Relaxed crystal structures

C3H3S2Cl (Cmcm), relaxed in r2SCAN+D4:
{"group": "Cmcm", "cell": {"a": 9.033, "b": 9.029, "c": 6.855}, "sites": [["S", "8g", 0.1117, 0.1201, 0.25], ["C", "8g", 0.1285, 0.305, 0.25], ["C", "4c", 0, 0.3877, 0.25], ["H", "4c", 0, 0.5083, 0.25], ["H", "8g", 0.2425, 0.344, 0.25], ["Cl", "4c", 0, 0.7828, 0.25]]}

C3S2Cl4 (Cmcm), relaxed in r2SCAN+D4:
{"group": "Cmcm", "cell": {"a": 11.854, "b": 10.063, "c": 6.807}, "sites": [["S", "8g", 0.085, 0.1017, 0.25], ["C", "8g", 0.0978, 0.2701, 0.25], ["C", "4c", 0, 0.3464, 0.25], ["Cl", "4c", 0, 0.5157, 0.25], ["Cl", "8g", 0.2313, 0.3283, 0.25], ["Cl", "4c", 0, 0.832, 0.25]]}

C3S2Cl4 (Cmcm), relaxed in r2SCAN+rVV10:
{"group": "Cmcm", "cell": {"a": 11.819, "b": 10.033, "c": 6.714}, "sites": [["S", "8g", 0.0853, 0.1031, 0.25], ["C", "8g", 0.0981, 0.272, 0.25], ["C", "4c", 0, 0.3486, 0.25], ["Cl", "4c", 0, 0.5185, 0.25], ["Cl", "8g", 0.2321, 0.3304, 0.25], ["Cl", "4c", 0, 0.8317, 0.25]]}

C5H4O2S2 (P-1), relaxed in r2SCAN+D4:
{"group": "P-1", "cell": {"a": 3.968, "b": 6.381, "c": 14.523, "alpha": 84.77, "beta": 80.79, "gamma": 59.93}, "sites": [["C", "2i", 0.6319, 0.2768, 0.7436], ["C", "2i", 0.5023, 0.4028, 0.6586], ["C", "2i", 0.4819, 0.2817, 0.5902], ["C", "2i", 0.6817, 0.3721, 0.8175], ["C", "2i", 0.8252, 0.2186, 0.8959], ["S", "2i", 0.7354, 0.9746, 0.7477], ["S", "2i", 0.616, 0.9836, 0.6099], ["O", "2i", 0.876, 1.0071, 0.8978], ["O", "2i", 0.9056, 0.3049, 0.9626], ["H", "2i", 0.4237, 0.5917, 0.6511], ["H", "2i", 0.3885, 0.3584, 0.5232], ["H", "2i", 0.6159, 0.5583, 0.8166], ["H", "2i", -0.0066, 0.1834, 0.0146]]}

C5H4OS2 (P-1), relaxed in r2SCAN+D4:
{"group": "P-1", "cell": {"a": 3.874, "b": 6.289, "c": 14.317, "alpha": 82.24, "beta": 78.08, "gamma": 61.34}, "sites": [["C", "2i", 0.5816, 0.2499, 0.756], ["C", "2i", 0.4791, 0.3804, 0.6689], ["C", "2i", 0.4859, 0.2605, 0.5959], ["C", "2i", 0.5883, 0.3429, 0.8379], ["C", "2i", 0.7057, 0.174, 0.9134], ["S", "2i", 0.7122, 0.9428, 0.7614], ["S", "2i", 0.6234, 0.9605, 0.6139], ["O", "2i", 0.7939, 0.9558, 0.9022], ["H", "2i", 0.7288, 0.2205, 0.9818], ["H", "2i", 0.3965, 0.5717, 0.6623], ["H", "2i", 0.4091, 0.3443, 0.5269], ["H", "2i", 0.505, 0.5323, 0.8418]]}

C6H4O2S2 (P-1), relaxed in r2SCAN+D4:
{"group": "P-1", "cell": {"a": 7.475, "b": 7.477, "c": 7.893, "alpha": 125.15, "beta": 102.51, "gamma": 74.15}, "sites": [["C", "2i", -0.096, 0.0443, 0.2507], ["C", "2i", 0.0603, -0.1132, 0.2485], ["C", "2i", -0.3099, 0.383, 0.2685], ["C", "2i", -0.4235, 0.2658, 0.2594], ["C", "2i", 0.2444, -0.0865, 0.2566], ["C", "2i", 0.0382, -0.3025, 0.2385], ["S", "2i", -0.0752, 0.2744, 0.2634], ["S", "2i", -0.3204, 0.0217, 0.2444], ["O", "2i", 0.2822, 0.0685, 0.2642], ["O", "2i", -0.1129, -0.3456, 0.2289], ["H", "2i", -0.3502, 0.5396, 0.2805], ["H", "2i", -0.5733, 0.3092, 0.2617], ["H", "2i", 0.3576, -0.2189, 0.2545], ["H", "2i", 0.1697, -0.4147, 0.24]]}

C6H4O4S2 (P1), relaxed in r2SCAN+D4:
{"group": "P1", "cell": {"a": 3.733, "b": 7.11, "c": 9.395, "alpha": 64.91, "beta": 117.53, "gamma": 89.9}, "sites": [["C", "1a", 0.5, 0.5, 0.5], ["C", "1a", 0.4606, 0.5648, 0.3285], ["C", "1a", 0.5711, 0.4926, 0.7879], ["C", "1a", 0.6126, 0.2878, 0.8241], ["C", "1a", 0.4109, 0.7907, 0.214], ["C", "1a", 0.4686, 0.4179, 0.2601], ["S", "1a", 0.4886, 0.6792, 0.5784], ["S", "1a", 0.5762, 0.2387, 0.6547], ["O", "1a", 0.3853, 0.9265, 0.2598], ["O", "1a", 0.3885, 0.8489, 0.0555], ["O", "1a", 0.4534, 0.4741, 0.1121], ["O", "1a", 0.4916, 0.2175, 0.3642], ["H", "1a", 0.5837, 0.5474, 0.8807], ["H", "1a", 0.6612, 0.1528, 0.9481], ["H", "1a", 0.4123, 0.7116, 0.0475], ["H", "1a", 0.4711, 0.1285, 0.3043]]}

C6H4O4S2 (P1), relaxed in r2SCAN+D4:
{"group": "P1", "cell": {"a": 4.522, "b": 7.087, "c": 9.244, "alpha": 64.55, "beta": 132.17, "gamma": 97.89}, "sites": [["C", "1a", 0.5, 0.5, 0.5], ["C", "1a", 0.4811, 0.5555, 0.328], ["C", "1a", 0.5361, 0.5128, 0.785], ["C", "1a", 0.5539, 0.3065, 0.828], ["C", "1a", 0.4584, 0.7785, 0.2074], ["C", "1a", 0.4914, 0.4013, 0.267], ["S", "1a", 0.4991, 0.6874, 0.5725], ["S", "1a", 0.5364, 0.2446, 0.6623], ["O", "1a", 0.4432, 0.9209, 0.2463], ["O", "1a", 0.4519, 0.8272, 0.0497], ["O", "1a", 0.4998, 0.4483, 0.1238], ["O", "1a", 0.4904, 0.2037, 0.372], ["H", "1a", 0.5425, 0.5761, 0.8741], ["H", "1a", 0.5747, 0.1773, 0.9544], ["H", "1a", 0.4711, 0.6863, 0.0493], ["H", "1a", 0.4864, 0.1125, 0.3145]]}

C6H4O4S2 (P1), relaxed in r2SCAN+D4:
{"group": "P1", "cell": {"a": 3.806, "b": 7.641, "c": 9.415, "alpha": 64.23, "beta": 95.81, "gamma": 65.07}, "sites": [["C", "1a", 0.5, 0.5973, 0.3795], ["C", "1a", 0.5245, 0.3903, 0.4293], ["C", "1a", 0.5587, 0.2722, 0.5992], ["C", "1a", 0.5546, 0.3878, 0.6782], ["C", "1a", 0.4859, 0.7733, 0.2244], ["C", "1a", 0.5161, 0.2959, 0.3228], ["S", "1a", 0.5015, 0.6437, 0.5425], ["S", "1a", 0.5503, 0.3027, 0.8812], ["O", "1a", 0.4732, 0.9419, 0.2149], ["O", "1a", 0.4951, 0.7475, 0.096], ["O", "1a", 0.52, 0.3812, 0.1781], ["O", "1a", 0.4999, 0.1109, 0.3968], ["H", "1a", 0.7298, 0.4075, 0.9112], ["H", "1a", 0.5857, 0.1082, 0.6611], ["H", "1a", 0.503, 0.6018, 0.1218], ["H", "1a", 0.4908, 0.0499, 0.3214]]}
